Relaxed structures: Fm-3m VN(100) on Immm CsS(101)

9 cells of VN(100) on 2 of CsS(101), with [01-3] along [11-1]; the film is strained by +2.6% and −3.0% in the plane and +0.4% along its normal. The learned potential PET-MAD placed the film on the substrate, for up to three pairs of terminations. DFT then relaxed up to 6 Å on each side of the interface, with the rest of the substrate held and the rest of the film rigid, and the same atoms of each slab alone.

The interface (20 Cs, 54 N, 20 S and 54 V atoms), relaxed in r2SCAN+rVV10:
148
Lattice="6.3054 0 0 2.2182 11.9301 0 0 0 44.8" pbc="T T F"
Cs 5.936 4.771 6.664
Cs 3.893 10.736 6.664
S 1.467 2.15 7.782
S 2.705 3.867 7.768
S 5.729 8.115 7.782
S 6.966 9.832 7.768
Cs 4.609 1.216 8.935
Cs 2.566 7.181 8.935
Cs 1.7 3.295 11.031
Cs 5.962 9.26 11.031
S 3.603 0.637 12.213
S 4.827 2.35 12.213
S 1.56 6.602 12.213
S 2.784 8.315 12.213
Cs 4.69 5.659 13.389
Cs 2.647 11.624 13.389
Cs 3.785 1.801 15.482
Cs 1.741 7.766 15.482
S 0.61 0.858 16.657
S 3.648 5.11 16.657
S 4.872 6.823 16.657
S 7.91 11.075 16.657
Cs 6.778 4.167 17.833
Cs 4.735 10.132 17.833
Cs 5.873 0.309 19.926
Cs 3.829 6.274 19.926
Cs 2.618 2.629 20.967
S 5.736 3.618 21.101
S 6.96 5.331 21.101
S 3.692 9.583 21.101
S 4.916 11.296 21.101
Cs 6.828 8.613 21.973
S 3.123 3.296 24.082
Cs 6.255 4.417 24.483
Cs 4.098 10.515 24.573
Cs 2.882 6.676 24.664
Cs 5.151 0.832 24.785
S 5.96 7.699 25.127
S 7.138 9.412 25.322
S 2.181 2.04 25.474
N 5.044 2.648 27.711
N 2.519 4.022 27.726
N 6.277 5.255 27.703
N 3.713 6.571 27.707
N 5.013 9.193 27.744
N 7.568 7.79 27.816
N 2.461 10.516 27.808
N 6.114 11.892 27.792
N 1.254 1.273 27.871
V 3.024 2.147 27.91
V 5.598 7.229 27.91
V 6.983 9.685 27.925
V 0.654 3.316 28.026
V 4.408 4.673 28.022
V 1.854 5.847 28.044
V 5.675 0.785 28.081
V 3.129 8.568 28.052
V 4.337 11.038 28.065
V 5.103 2.454 29.792
V 2.526 3.8 29.811
V 6.194 5.35 29.826
V 3.871 6.464 29.821
V 7.481 7.973 29.823
V 4.893 9.361 29.807
V 6.13 11.922 29.82
V 1.312 1.365 29.892
N 3.219 1.903 29.94
N 4.401 4.484 29.923
N 1.871 5.883 29.918
N 5.628 7.323 29.91
N 3.112 8.459 29.948
N 6.79 9.914 29.935
V 2.406 10.396 29.913
N 5.812 0.527 29.976
N 6.905 3.314 29.951
N 4.217 11.281 29.966
N 5.095 2.638 31.947
N 2.561 3.835 31.931
N 6.26 5.307 31.94
N 3.752 6.609 31.939
N 7.514 7.806 31.937
N 4.909 9.278 31.946
N 6.154 11.784 31.942
N 1.309 1.32 31.978
V 0.661 3.441 32.05
V 4.327 4.67 32.039
V 2.97 8.652 31.985
N 2.377 10.6 31.973
V 5.671 0.722 32.064
V 3.273 1.769 32.058
V 1.922 5.758 32.055
V 5.61 7.413 32.078
V 6.868 9.719 32.062
V 4.257 11.377 32.064
N 5.79 0.572 34.014
V 1.359 1.235 34.014
N 3.234 1.897 34.014
V 5.109 2.56 34.014
N 0.678 3.223 34.014
V 2.553 3.886 34.014
N 4.428 4.549 34.014
V 6.302 5.211 34.014
N 1.872 5.874 34.014
V 3.746 6.537 34.014
N 5.621 7.2 34.014
V 7.496 7.862 34.014
N 3.065 8.525 34.014
V 4.94 9.188 34.014
N 6.815 9.851 34.014
V 2.384 10.514 34.014
N 4.259 11.176 34.014
V 6.133 11.839 34.014
N 1.359 1.238 36.049
N 5.109 2.563 36.049
N 2.553 3.889 36.049
N 6.302 5.215 36.049
N 3.746 6.54 36.049
N 7.496 7.866 36.049
N 4.94 9.191 36.049
N 2.384 10.517 36.049
N 6.133 11.842 36.049
V 5.788 0.576 36.165
V 3.232 1.902 36.165
V 0.676 3.227 36.165
V 4.426 4.553 36.165
V 1.87 5.879 36.165
V 5.619 7.204 36.165
V 3.063 8.53 36.165
V 6.813 9.855 36.165
V 4.257 11.181 36.165
V 1.36 1.225 37.968
V 5.109 2.551 37.968
V 2.553 3.876 37.968
V 6.303 5.202 37.968
V 3.747 6.527 37.968
V 7.496 7.853 37.968
V 4.94 9.178 37.968
V 2.384 10.504 37.968
V 6.134 11.83 37.968
N 5.792 0.565 38.221
N 3.236 1.891 38.221
N 0.68 3.217 38.221
N 4.43 4.542 38.221
N 1.874 5.868 38.221
N 5.623 7.193 38.221
N 3.067 8.519 38.221
N 6.817 9.845 38.221
N 4.261 11.17 38.221

The strained slab of Fm-3m VN(100) alone (54 N and 54 V atoms), relaxed in r2SCAN+rVV10:
108
Lattice="6.3054 0 0 2.2182 11.9301 0 0 0 24" pbc="T T F"
N 7.401 7.976 6.729
N 1.294 1.3 6.771
N 5.047 2.657 6.76
N 6.227 5.298 6.787
N 3.644 6.63 6.773
N 4.857 9.281 6.822
N 2.3 10.62 6.763
N 6.053 11.893 6.801
N 2.476 3.952 6.853
V 0.636 3.157 7.035
V 1.725 6.123 7.035
V 6.778 9.853 7.032
V 4.143 11.357 7.035
V 5.635 0.732 7.07
V 3.231 1.965 7.059
V 4.309 4.737 7.066
V 5.527 7.257 7.052
V 2.969 8.716 7.066
V 5.142 2.413 8.835
V 3.754 6.378 8.824
V 2.427 10.367 8.818
V 1.237 1.37 8.896
V 2.5 3.897 8.926
V 6.171 5.341 8.863
V 7.429 7.885 8.871
V 4.812 9.308 8.898
N 6.769 9.872 8.945
V 6.069 11.837 8.917
N 5.765 0.478 8.979
N 3.189 1.923 8.967
N 6.897 3.319 8.963
N 4.405 4.457 8.984
N 1.806 5.915 8.953
N 5.522 7.294 8.981
N 3.033 8.434 8.984
N 4.171 11.274 8.964
N 1.274 1.369 10.974
N 5.059 2.538 10.958
N 2.444 3.988 11
N 6.225 5.339 10.976
N 3.688 6.51 10.961
N 7.389 7.957 10.973
N 4.859 9.318 10.984
N 2.339 10.496 10.958
N 6.021 11.923 10.993
V 5.768 0.5 11.052
V 3.151 2.108 11.06
V 6.799 3.426 11.104
V 4.418 4.47 11.065
V 1.781 6.098 11.099
V 5.432 7.391 11.084
V 3.055 8.447 11.066
V 6.745 10.044 11.071
V 4.067 11.388 11.112
N 5.745 0.525 13.037
V 1.314 1.188 13.037
N 3.189 1.85 13.037
V 5.063 2.513 13.037
N 0.633 3.176 13.037
V 2.507 3.839 13.037
N 4.382 4.501 13.037
V 6.257 5.164 13.037
N 1.826 5.827 13.037
V 3.701 6.49 13.037
N 5.576 7.152 13.037
V 7.45 7.815 13.037
N 3.02 8.478 13.037
V 4.894 9.141 13.037
N 6.769 9.804 13.037
V 2.339 10.466 13.037
N 4.213 11.129 13.037
V 6.088 11.792 13.037
N 1.314 1.191 15.072
N 5.063 2.516 15.072
N 2.507 3.842 15.072
N 6.257 5.167 15.072
N 3.701 6.493 15.072
N 7.45 7.818 15.072
N 4.894 9.144 15.072
N 2.338 10.47 15.072
N 6.088 11.795 15.072
V 5.743 0.529 15.188
V 3.187 1.855 15.188
V 0.631 3.18 15.188
V 4.38 4.506 15.188
V 1.824 5.831 15.188
V 5.574 7.157 15.188
V 3.018 8.482 15.188
V 6.768 9.808 15.188
V 4.212 11.134 15.188
V 1.314 1.178 16.991
V 5.064 2.503 16.991
V 2.508 3.829 16.991
V 6.257 5.154 16.991
V 3.701 6.48 16.991
V 7.451 7.806 16.991
V 4.895 9.131 16.991
V 2.339 10.457 16.991
V 6.088 11.782 16.991
N 5.747 0.518 17.243
N 3.191 1.844 17.243
N 0.635 3.169 17.243
N 4.384 4.495 17.243
N 1.828 5.821 17.243
N 5.578 7.146 17.243
N 3.022 8.472 17.243
N 6.771 9.797 17.243
N 4.215 11.123 17.243
